Relaxed structures from a DFT study of a Si dangling bond (backed by two Si and one O) near the interface of SiO2 on Si(001)

They can include metastable forms and reference structures, such as a clean host or a free molecule. Learned potentials proposed many of the starting structures, and made any amorphous part.

A reaction's end (FH6O86Si166, net moment 1 μB), relaxed in HSE06:
259
Lattice="12.1738 0 0 0 12.1738 0 -0.3008 0.1299 29.8115" pbc="T T T"
O 0.976 8.328 0.033
O 5.989 6.08 0.13
Si 9.377 11.258 0.138
O 3.83 1.375 0.252
Si 2.47 8.951 0.422
O 10.44 10.11 0.516
Si 2.279 0.921 0.571
Si 4.499 5.559 0.648
Si 5.309 1.915 0.72
Si 7.475 6.623 0.694
Si 11.734 7.682 0.654
Si 7.136 10.568 0.658
Si 11.919 3.908 0.767
Si 9.573 3.294 0.927
O 9.877 0.325 1.026
Si 2.336 10.979 1.705
Si 3.53 7.341 1.838
Si 6.128 0.076 1.95
Si 10.922 9.434 1.949
Si 1.129 2.433 1.975
Si 12.111 5.873 2.003
Si 7.217 8.591 1.956
Si 4.834 3.738 2.077
Si 8.426 4.975 2.06
Si 9.67 1.401 2.242
Si 0.531 10.414 3.186
Si 4.187 11.556 3.163
Si 2.934 3.142 3.328
Si 1.778 6.641 3.273
Si 5.335 8.009 3.255
Si 6.652 4.285 3.422
Si 10.261 5.558 3.405
Si 9.052 9.092 3.351
Si 7.816 0.687 3.456
Si 11.594 1.778 3.465
Si 3.557 1.219 4.57
Si 1.139 8.546 4.557
Si 4.762 9.802 4.643
Si 10.887 3.677 4.702
Si 2.376 4.917 4.732
Si 6.001 6.179 4.651
Si 8.453 10.959 4.685
Si -0.039 12.106 4.737
Si 7.213 2.483 4.8
Si 9.664 7.343 4.777
Si 1.791 0.608 6.024
Si 5.34 1.832 6.027
Si 4.212 5.528 6.046
Si 11.535 7.971 6.029
Si 2.941 9.154 5.983
Si 6.604 10.366 6.021
Si 9.075 3.072 6.084
Si 0.531 4.304 6.051
Si 7.81 6.734 6.066
Si 10.271 11.554 6.058
Si 9.676 1.228 7.4
Si 1.151 2.453 7.37
Si 4.783 3.674 7.383
Si 8.437 4.901 7.415
Si -0.065 6.132 7.393
Si 3.576 7.351 7.383
Si 7.215 8.556 7.413
Si 10.888 9.754 7.425
Si 2.366 10.964 7.384
Si 5.993 12.193 7.382
Si 7.83 0.635 8.733
Si 11.501 1.856 8.741
Si 2.963 3.075 8.738
Si 10.278 5.52 8.746
Si 1.76 6.723 8.746
Si 4.179 11.571 8.747
Si 6.607 4.267 8.754
Si 5.399 7.934 8.765
Si 9.051 9.141 8.773
Si 0.538 10.393 8.759
Si -0.069 0.053 10.112
Si 3.566 1.243 10.088
Si 7.238 2.455 10.108
Si 10.902 3.69 10.1
Si 2.377 4.896 10.105
Si 5.992 6.086 10.124
Si 9.643 7.3 10.131
Si 1.128 8.545 10.088
Si 4.795 9.762 10.107
Si 8.442 10.995 10.096
Si 5.397 1.841 11.438
Si 2.959 9.131 11.427
Si 10.265 11.625 11.448
Si 1.75 0.659 11.475
Si 9.067 3.098 11.457
Si 0.572 4.273 11.463
Si 4.173 5.49 11.508
Si 7.82 6.669 11.496
Si 11.483 7.924 11.451
Si 6.616 10.393 11.452
Si 2.345 10.954 12.746
Si 9.684 1.294 12.812
Si 4.805 3.634 12.835
Si -0.031 6.097 12.798
Si 3.536 7.342 12.838
Si 7.19 8.54 12.767
Si 10.837 9.766 12.757
Si 6.003 12.22 12.817
Si 1.188 2.482 12.882
Si 8.447 4.856 12.907
Si 7.833 0.746 14.149
Si 5.376 7.977 14.145
Si 8.988 9.198 14.095
Si 0.518 10.312 14.065
Si 4.144 11.552 14.112
Si 11.499 1.897 14.2
Si 10.358 5.503 14.171
Si 1.742 6.69 14.232
Si 3.052 3.007 14.275
Si 6.575 4.221 14.263
Si 9.718 7.401 15.404
Si 8.366 11.059 15.417
Si -0.074 12.144 15.388
Si 5.977 6.163 15.47
Si 1.062 8.537 15.54
Si 4.781 9.784 15.522
Si 3.597 1.097 15.61
Si 10.933 3.708 15.628
Si 2.508 4.889 15.586
Si 7.136 2.387 15.728
Si 7.943 6.602 16.628
Si 10.298 11.431 16.664
Si 1.789 0.095 16.787
Si 8.876 3.571 16.839
Si 2.845 9.348 16.795
Si 6.438 10.931 16.756
Si 0.696 4.312 16.921
Si 11.255 8.445 16.853
Si 5.533 1.036 16.987
Si 4.311 5.567 16.997
O 8.296 5.075 17.107
O 10.748 9.949 17.203
O 2.336 10.814 17.298
O 0.404 5.76 17.604
H 4.8 4.341 17.694
O 7.852 7.63 17.89
O 3.091 8.415 18.133
O 6.858 10.144 18.142
O 1.284 0.756 18.185
O 1.07 3.334 18.172
O 9.161 3.099 18.412
O 11.322 7.82 18.361
F 8.184 0.707 18.491
H 8.565 1.563 18.608
Si 4.154 7.291 18.637
Si 11.69 6.329 18.822
Si 7.029 8.677 18.795
Si 1.6 2.079 19.035
O 10.358 5.434 18.95
O 5.55 8.05 18.956
Si 4.618 1.322 19.208
O 3.209 2.173 19.247
Si 9.647 4.144 19.589
O 4.321 12.01 19.823
O 3.717 6.712 20.115
O 5.65 2.097 20.192
O 0.362 6.316 20.174
O 7.836 8.835 20.182
O 0.779 1.967 20.428
O 10.736 3.366 20.445
O 8.396 4.637 20.447
H 2.124 11.014 20.616
O 6.077 5.748 20.798
H 2.395 7.937 21.037
O 8.685 11.159 21.149
Si 3.459 11.392 21.074
O 10.59 0.854 21.155
O 8.028 1.516 21.166
Si 11.533 2.179 21.167
Si 4.696 6.357 21.379
Si 6.548 2.033 21.533
Si 7.257 4.932 21.533
Si 8.109 9.699 21.521
Si 0.521 6.958 21.642
Si 9.111 0.434 21.685
O 1.692 8.063 21.681
O 4.199 10.102 21.707
O 6.688 3.535 22.111
O 11.316 7.667 22.058
O 3.352 0.353 22.226
O 5.021 7.694 22.209
O 4.003 5.224 22.293
O 6.711 9.787 22.309
O 9.188 9.033 22.498
O 0.795 5.709 22.628
Si 5.223 9.247 22.6
O 5.859 1.088 22.66
O 11.772 2.672 22.686
O 7.77 5.828 22.778
Si 4.334 1.141 23.229
O 3.89 2.685 23.186
O 9.968 4.582 23.197
Si 10.378 8.245 23.22
O 9.052 0.493 23.301
Si 3.877 4.238 23.568
Si 11.005 3.519 23.83
Si 8.954 5.65 23.866
O 9.726 7.044 24.094
Si 1.083 5.323 24.159
O 11.265 9.156 24.227
O 4.993 9.418 24.201
O 2.461 4.521 24.272
O 11.326 0.256 24.483
Si 9.87 0.935 24.609
O 4.249 0.462 24.703
O 10.108 2.526 24.729
O -0.082 4.332 24.704
O 5.045 4.529 24.656
O 1.149 6.673 25.024
O 1.71 11.996 24.989
O 4.808 7.056 25.161
O 8.408 5.11 25.277
Si 5.438 8.51 25.47
O 7.061 8.507 25.632
Si 0.236 12.156 25.632
Si 11.181 9.374 25.838
Si 3.097 12.281 25.785
O 9.099 0.463 25.924
Si 4.95 5.611 25.856
O 9.594 9.414 26.12
O -0.242 10.745 26.302
Si 1.131 7.375 26.475
O 2.267 8.525 26.514
O 0.331 1.305 26.602
O 11.877 8.132 26.628
Si 8.079 9.272 26.641
O 6.288 5.725 26.739
O 3.316 11.009 26.749
O 2.922 1.395 26.758
Si 7.762 5.074 26.75
O 3.69 5.218 26.764
O 7.481 10.766 26.826
O 4.817 8.984 26.891
O 7.478 3.558 27.209
Si 8.305 12.104 27.203
Si 3.324 9.483 27.27
Si 1.572 1.925 27.486
O 1.76 3.546 27.639
O 1.404 6.202 27.577
O 7.301 1.045 27.775
Si 2.493 5.002 27.814
O 8.729 5.891 27.765
O 8.171 8.48 28.044
Si 7.303 2.521 28.426
O 9.337 11.726 28.385
Si 8.742 7.159 28.804
O 1.291 1.215 28.914
O 3.015 9.385 28.857
H -0.16 4.27 29.168
H 6.049 10.483 29.227
O 5.909 2.595 29.262
O 3.178 5.174 29.273
O 10.268 7.428 29.345
O 8.568 2.818 29.378

A reaction's end (FH6O86Si166, net moment 1 μB), relaxed in HSE06:
259
Lattice="12.1738 0 0 0 12.1738 0 -0.3008 0.1299 29.8115" pbc="T T T"
O 0.975 8.326 0.031
O 5.987 6.079 0.126
Si 9.38 11.262 0.122
O 3.824 1.376 0.243
Si 2.469 8.946 0.421
O 10.443 10.113 0.502
Si 2.273 0.923 0.568
Si 4.498 5.558 0.645
Si 11.732 7.681 0.649
Si 7.139 10.57 0.645
Si 5.304 1.914 0.708
Si 7.474 6.622 0.687
Si 11.918 3.91 0.761
Si 9.572 3.294 0.918
O 9.881 0.327 1.014
Si 2.337 10.979 1.698
Si 3.53 7.34 1.836
Si 6.129 0.077 1.938
Si 7.219 8.594 1.944
Si 10.922 9.439 1.936
Si 1.13 2.437 1.971
Si 12.112 5.874 2
Si 4.836 3.737 2.071
Si 8.428 4.976 2.054
Si 9.672 1.401 2.231
Si 5.338 8.013 3.245
Si 0.532 10.416 3.176
Si 4.189 11.559 3.154
Si 2.937 3.146 3.322
Si 1.779 6.642 3.269
Si 9.054 9.096 3.339
Si 7.818 0.69 3.444
Si 6.654 4.286 3.415
Si 10.261 5.56 3.4
Si 11.595 1.782 3.459
Si 1.141 8.551 4.548
Si 3.562 1.223 4.562
Si 6.005 6.183 4.64
Si 4.768 9.806 4.633
Si 10.891 3.681 4.696
Si 2.38 4.921 4.727
Si 8.457 10.963 4.674
Si -0.035 12.109 4.729
Si 7.219 2.485 4.792
Si 9.667 7.349 4.767
Si 1.796 0.613 6.015
Si 5.345 1.836 6.018
Si 0.535 4.31 6.045
Si 4.218 5.534 6.037
Si 11.538 7.976 6.02
Si 2.946 9.159 5.971
Si 6.61 10.371 6.011
Si 10.275 11.558 6.049
Si 9.079 3.076 6.077
Si 7.812 6.74 6.055
Si 9.684 1.232 7.394
Si 1.158 2.458 7.36
Si 4.791 3.679 7.374
Si 8.44 4.908 7.403
Si -0.058 6.142 7.386
Si 3.584 7.359 7.371
Si 7.219 8.563 7.404
Si 10.894 9.759 7.416
Si 2.374 10.97 7.373
Si 6.002 12.198 7.372
Si 7.837 0.641 8.725
Si 11.511 1.861 8.734
Si 2.97 3.083 8.728
Si 6.614 4.274 8.745
Si 10.28 5.529 8.732
Si 1.77 6.736 8.736
Si 0.548 10.399 8.747
Si 4.188 11.576 8.736
Si 5.404 7.942 8.757
Si 9.056 9.146 8.764
Si -0.053 0.057 10.102
Si 3.579 1.25 10.074
Si 7.246 2.462 10.1
Si 10.902 3.7 10.083
Si 2.384 4.907 10.091
Si 6 6.095 10.114
Si 9.651 7.307 10.122
Si 1.145 8.558 10.082
Si 4.803 9.77 10.101
Si 8.452 11.001 10.088
Si 5.404 1.851 11.428
Si 9.075 3.104 11.448
Si 0.57 4.291 11.437
Si 11.498 7.928 11.434
Si 2.971 9.15 11.432
Si 6.625 10.399 11.444
Si 10.281 11.629 11.433
Si 1.769 0.666 11.466
Si 4.179 5.502 11.495
Si 7.828 6.674 11.488
Si 10.863 9.77 12.738
Si 6.02 0.058 12.805
Si 9.7 1.296 12.796
Si 1.186 2.499 12.843
Si 4.806 3.646 12.82
Si -0.024 6.106 12.788
Si 3.547 7.351 12.831
Si 7.204 8.547 12.76
Si 2.373 10.98 12.764
Si 8.452 4.86 12.9
Si 7.853 0.739 14.132
Si 5.39 7.982 14.139
Si 9.02 9.191 14.074
Si 0.537 10.32 14.062
Si 4.186 11.589 14.144
Si 11.519 1.906 14.176
Si 3.033 3.04 14.241
Si 10.366 5.504 14.162
Si 1.75 6.699 14.223
Si 6.573 4.225 14.253
Si 9.733 7.402 15.399
Si 8.385 11.042 15.392
Si -0.055 12.157 15.371
Si 5.986 6.168 15.467
Si 1.083 8.545 15.537
Si 4.801 9.785 15.526
Si 3.552 1.154 15.578
Si 10.947 3.704 15.606
Si 2.507 4.904 15.583
Si 7.164 2.386 15.695
Si 7.963 6.577 16.619
Si 10.317 11.405 16.638
Si 1.801 0.098 16.794
Si 8.909 3.533 16.838
Si 11.277 8.443 16.846
Si 2.868 9.35 16.798
Si 6.489 10.862 16.765
Si 0.69 4.317 16.908
O 8.317 5.045 17.038
Si 4.318 5.567 16.991
O 10.774 9.952 17.19
Si 5.997 0.981 17.333
O 2.366 10.824 17.288
O 0.392 5.755 17.604
H 4.806 4.333 17.675
F 10.055 0.174 17.896
O 7.884 7.539 17.93
O 1.052 3.321 18.147
O 3.117 8.42 18.135
O 6.953 10.062 18.127
O 1.25 0.739 18.177
H 7.237 1.009 18.206
O 9.216 3.119 18.39
O 11.349 7.835 18.356
Si 4.168 7.282 18.642
Si 11.691 6.338 18.827
Si 7.072 8.607 18.814
Si 1.569 2.069 19.019
O 10.345 5.476 18.971
O 5.573 8.027 18.959
O 3.18 2.155 19.201
Si 4.58 1.305 19.257
Si 9.653 4.147 19.567
O 4.266 11.989 19.852
O 3.725 6.703 20.117
O 0.379 6.33 20.171
O 7.864 8.777 20.206
O 5.53 2.11 20.3
O 0.765 1.963 20.417
O 8.393 4.62 20.431
O 10.753 3.407 20.45
H 2.08 11.005 20.688
O 6.072 5.707 20.803
O 10.563 0.873 21.127
O 7.96 1.439 21.101
H 2.404 7.942 21.06
O 8.706 11.127 21.125
Si 3.428 11.37 21.118
Si 11.515 2.189 21.151
Si 4.701 6.334 21.382
Si 7.272 4.91 21.53
Si 8.119 9.678 21.526
Si 9.093 0.423 21.645
Si 6.529 2.014 21.563
Si 0.523 6.961 21.645
O 1.698 8.06 21.701
O 4.179 10.07 21.714
O 6.736 3.51 22.138
O 11.316 7.676 22.054
O 5.038 7.673 22.209
O 3.361 0.329 22.272
O 3.996 5.21 22.297
O 6.704 9.788 22.284
O 9.182 9.033 22.533
O 0.785 5.708 22.631
Si 5.226 9.23 22.594
O 5.871 1.08 22.721
O 11.764 2.654 22.68
O 7.78 5.828 22.764
O 3.885 2.672 23.207
O 9.965 4.57 23.192
Si 10.384 8.24 23.228
O 9.041 0.504 23.264
Si 4.34 1.13 23.266
Si 3.869 4.228 23.576
Si 11 3.505 23.823
Si 8.956 5.644 23.858
O 9.739 7.03 24.096
Si 1.072 5.316 24.161
O 11.275 9.146 24.236
O 5.003 9.407 24.195
O 2.453 4.519 24.276
O 11.31 0.243 24.477
Si 9.854 0.926 24.584
O 4.248 0.457 24.741
O 10.099 2.515 24.721
O -0.088 4.317 24.7
O 5.038 4.525 24.661
O 1.132 6.663 25.032
O 1.699 11.998 24.998
O 4.801 7.052 25.166
O 8.399 5.109 25.269
Si 5.437 8.503 25.469
O 7.06 8.495 25.635
Si 0.22 12.157 25.631
Si 11.179 9.372 25.844
Si 3.082 12.278 25.803
O 9.073 0.449 25.893
Si 4.944 5.606 25.86
O 9.59 9.41 26.116
O -0.252 10.747 26.308
Si 1.124 7.37 26.479
O 2.265 8.515 26.512
O 0.312 1.308 26.601
O 11.874 8.134 26.64
Si 8.076 9.266 26.64
Si 7.758 5.072 26.743
O 6.282 5.72 26.742
O 2.904 1.393 26.773
O 3.683 5.214 26.769
O 7.473 10.758 26.827
O 3.294 11.005 26.766
O 4.814 8.989 26.885
O 7.478 3.554 27.201
Si 8.298 12.101 27.187
Si 3.319 9.475 27.27
Si 1.551 1.927 27.488
O 1.745 3.547 27.642
O 1.398 6.201 27.585
O 7.298 1.042 27.767
Si 2.485 4.999 27.817
O 8.727 5.888 27.757
O 8.172 8.478 28.045
Si 7.3 2.519 28.417
O 9.338 11.732 28.368
Si 8.742 7.154 28.799
O 1.27 1.219 28.919
O 3.019 9.368 28.858
H -0.16 4.275 29.163
H 6.049 10.485 29.217
O 5.905 2.594 29.252
O 3.173 5.17 29.276
O 10.267 7.421 29.342
O 8.563 2.817 29.372

A reaction's end (FH5O86Si166), relaxed in HSE06:
258
Lattice="12.1738 0 0 0 12.1738 0 -0.3008 0.1299 29.8115" pbc="T T T"
O 0.971 8.332 0.035
O 5.983 6.082 0.133
Si 9.372 11.264 0.133
O 3.824 1.378 0.253
Si 2.466 8.956 0.421
O 10.435 10.116 0.515
Si 2.271 0.925 0.569
Si 4.493 5.561 0.649
Si 5.302 1.917 0.722
Si 7.469 6.627 0.698
Si 11.729 7.687 0.656
Si 7.131 10.572 0.656
Si 11.912 3.913 0.768
Si 9.567 3.297 0.928
O 9.87 0.33 1.024
Si 2.331 10.983 1.705
Si 3.525 7.345 1.838
Si 10.916 9.44 1.948
Si 6.123 0.079 1.951
Si 1.122 2.436 1.974
Si 12.106 5.878 2.007
Si 7.212 8.596 1.957
Si 4.828 3.741 2.079
Si 8.42 4.978 2.063
Si 9.664 1.403 2.242
Si 0.525 10.418 3.186
Si 4.181 11.56 3.165
Si 2.928 3.146 3.329
Si 1.773 6.646 3.275
Si 5.33 8.014 3.256
Si 6.646 4.289 3.425
Si 10.255 5.562 3.408
Si 9.047 9.096 3.352
Si 7.811 0.691 3.457
Si 11.588 1.782 3.466
Si 3.551 1.223 4.572
Si 1.133 8.55 4.559
Si 4.756 9.806 4.645
Si 10.882 3.681 4.704
Si 2.37 4.921 4.734
Si 5.996 6.183 4.653
Si 8.447 10.963 4.687
Si -0.044 12.11 4.739
Si 7.207 2.487 4.802
Si 9.658 7.348 4.779
Si 1.785 0.613 6.026
Si 5.334 1.836 6.029
Si 4.206 5.533 6.049
Si 11.529 7.975 6.032
Si 2.934 9.158 5.985
Si 6.598 10.37 6.023
Si 9.069 3.076 6.087
Si 0.525 4.308 6.054
Si 7.803 6.739 6.069
Si 10.265 11.558 6.06
Si 9.671 1.232 7.403
Si 1.145 2.457 7.372
Si 4.778 3.678 7.386
Si 8.431 4.906 7.418
Si -0.07 6.136 7.397
Si 3.57 7.356 7.386
Si 7.207 8.561 7.417
Si 10.882 9.758 7.428
Si 2.36 10.969 7.387
Si 5.987 12.197 7.385
Si 7.824 0.64 8.735
Si 11.496 1.86 8.744
Si 2.958 3.08 8.741
Si 6.602 4.272 8.758
Si 10.273 5.523 8.751
Si 1.755 6.727 8.75
Si 5.391 7.939 8.772
Si 9.045 9.145 8.776
Si 0.533 10.397 8.762
Si 4.173 11.575 8.75
Si -0.075 0.057 10.116
Si 3.561 1.248 10.091
Si 7.233 2.46 10.113
Si 10.897 3.694 10.105
Si 2.373 4.899 10.11
Si 5.987 6.091 10.13
Si 9.637 7.304 10.135
Si 1.123 8.55 10.091
Si 4.785 9.768 10.115
Si 8.436 10.999 10.099
Si 5.39 1.848 11.442
Si 2.948 9.138 11.436
Si 1.745 0.665 11.478
Si 9.062 3.102 11.462
Si 0.568 4.277 11.467
Si 4.17 5.493 11.515
Si 7.815 6.673 11.503
Si 11.479 7.926 11.453
Si 6.61 10.399 11.456
Si 10.258 11.63 11.451
Si 9.679 1.298 12.818
Si 4.804 3.638 12.845
Si -0.036 6.1 12.802
Si 3.531 7.346 12.843
Si 7.185 8.546 12.772
Si 10.833 9.769 12.757
Si 2.332 10.962 12.756
Si 5.996 12.227 12.82
Si 1.185 2.486 12.887
Si 8.442 4.86 12.914
Si 5.372 7.978 14.15
Si 8.987 9.196 14.097
Si 0.503 10.322 14.077
Si 4.14 11.555 14.116
Si 7.825 0.751 14.155
Si 11.495 1.905 14.204
Si 10.354 5.503 14.175
Si 1.737 6.692 14.236
Si 3.047 3.013 14.282
Si 6.575 4.221 14.275
Si 9.716 7.4 15.409
Si 8.349 11.056 15.416
Si -0.083 12.156 15.404
Si 5.973 6.165 15.475
Si 1.057 8.542 15.542
Si 4.771 9.785 15.527
Si 3.593 1.098 15.615
Si 10.92 3.71 15.634
Si 2.499 4.894 15.595
Si 7.145 2.39 15.748
Si 7.94 6.6 16.631
Si 10.285 11.405 16.66
Si 1.787 0.097 16.799
Si 2.838 9.348 16.803
Si 6.428 10.928 16.764
Si 8.883 3.56 16.885
Si 0.68 4.318 16.923
Si 11.255 8.444 16.857
Si 5.531 1.042 16.994
Si 4.307 5.57 17.002
O 8.291 5.074 17.098
O 10.738 9.948 17.205
O 2.329 10.813 17.304
O 0.394 5.765 17.608
H 4.796 4.342 17.695
F 10.012 0.168 17.921
O 7.85 7.638 17.885
O 3.086 8.415 18.139
O 1.28 0.755 18.195
O 1.055 3.333 18.168
O 6.868 10.156 18.154
O 9.202 3.131 18.428
O 11.342 7.839 18.368
Si 4.153 7.293 18.643
Si 11.701 6.347 18.837
Si 7.03 8.679 18.798
Si 1.588 2.085 19.038
O 10.361 5.477 18.993
O 5.548 8.061 18.95
Si 4.602 1.33 19.209
O 3.198 2.184 19.237
Si 9.662 4.157 19.599
O 4.308 12.015 19.817
O 3.725 6.715 20.122
O 5.629 2.107 20.189
O 0.402 6.346 20.172
O 7.837 8.831 20.184
O 0.781 1.977 20.436
O 10.759 3.408 20.477
O 8.409 4.651 20.461
H 2.122 11.005 20.619
O 6.079 5.736 20.808
O 7.999 1.464 21.101
H 2.407 7.962 21.073
O 8.716 11.145 21.14
Si 3.454 11.392 21.074
O 10.591 0.873 21.154
Si 11.534 2.196 21.174
Si 4.704 6.357 21.386
Si 6.548 2.021 21.516
Si 7.266 4.924 21.54
Si 8.119 9.696 21.521
Si 9.114 0.437 21.661
Si 0.536 6.962 21.654
O 1.71 8.063 21.726
O 4.206 10.108 21.705
O 6.713 3.514 22.108
O 11.324 7.666 22.06
O 3.345 0.358 22.221
O 5.037 7.7 22.205
O 4.003 5.234 22.304
O 6.718 9.802 22.304
O 9.187 9.019 22.502
O 5.854 1.081 22.647
O 0.794 5.703 22.632
Si 5.233 9.255 22.597
O 11.779 2.664 22.703
O 7.763 5.817 22.794
Si 4.332 1.142 23.222
O 3.895 2.689 23.182
O 9.967 4.574 23.206
Si 10.381 8.238 23.222
O 9.039 0.524 23.279
Si 3.877 4.239 23.573
Si 11.007 3.514 23.84
Si 8.954 5.644 23.873
O 9.731 7.036 24.096
Si 1.081 5.32 24.164
O 11.263 9.153 24.23
O 4.999 9.421 24.198
O 2.46 4.517 24.277
O 11.306 0.245 24.482
Si 9.855 0.937 24.599
O 4.241 0.463 24.696
O 10.109 2.524 24.742
O -0.083 4.332 24.714
O 5.043 4.529 24.662
O 1.148 6.672 25.026
O 1.698 12 24.981
O 4.804 7.059 25.162
O 8.412 5.11 25.288
Si 5.436 8.512 25.469
O 7.058 8.505 25.635
Si 0.224 12.156 25.627
Si 11.177 9.373 25.84
Si 3.087 12.283 25.775
O 9.074 0.458 25.907
Si 4.948 5.614 25.859
O 9.59 9.415 26.123
O -0.245 10.744 26.303
Si 1.127 7.374 26.475
O 2.263 8.524 26.514
O 0.322 1.305 26.598
O 11.873 8.131 26.63
Si 8.075 9.271 26.644
O 6.286 5.73 26.742
O 3.305 11.011 26.741
O 2.913 1.395 26.751
Si 7.758 5.075 26.757
O 3.688 5.222 26.768
O 7.473 10.763 26.833
O 4.812 8.99 26.888
O 7.468 3.559 27.213
Si 8.296 12.105 27.198
Si 3.318 9.486 27.267
Si 1.564 1.925 27.48
O 1.755 3.546 27.638
O 1.4 6.202 27.579
O 7.294 1.046 27.776
Si 2.489 5.002 27.815
O 8.724 5.888 27.776
O 8.167 8.479 28.047
Si 7.296 2.521 28.428
O 9.333 11.733 28.38
Si 8.738 7.16 28.81
O 1.286 1.217 28.911
O 3.01 9.391 28.855
H -0.166 4.276 29.17
H 6.041 10.486 29.228
O 5.903 2.595 29.265
O 3.173 5.174 29.276
O 10.263 7.43 29.349
O 8.561 2.82 29.38
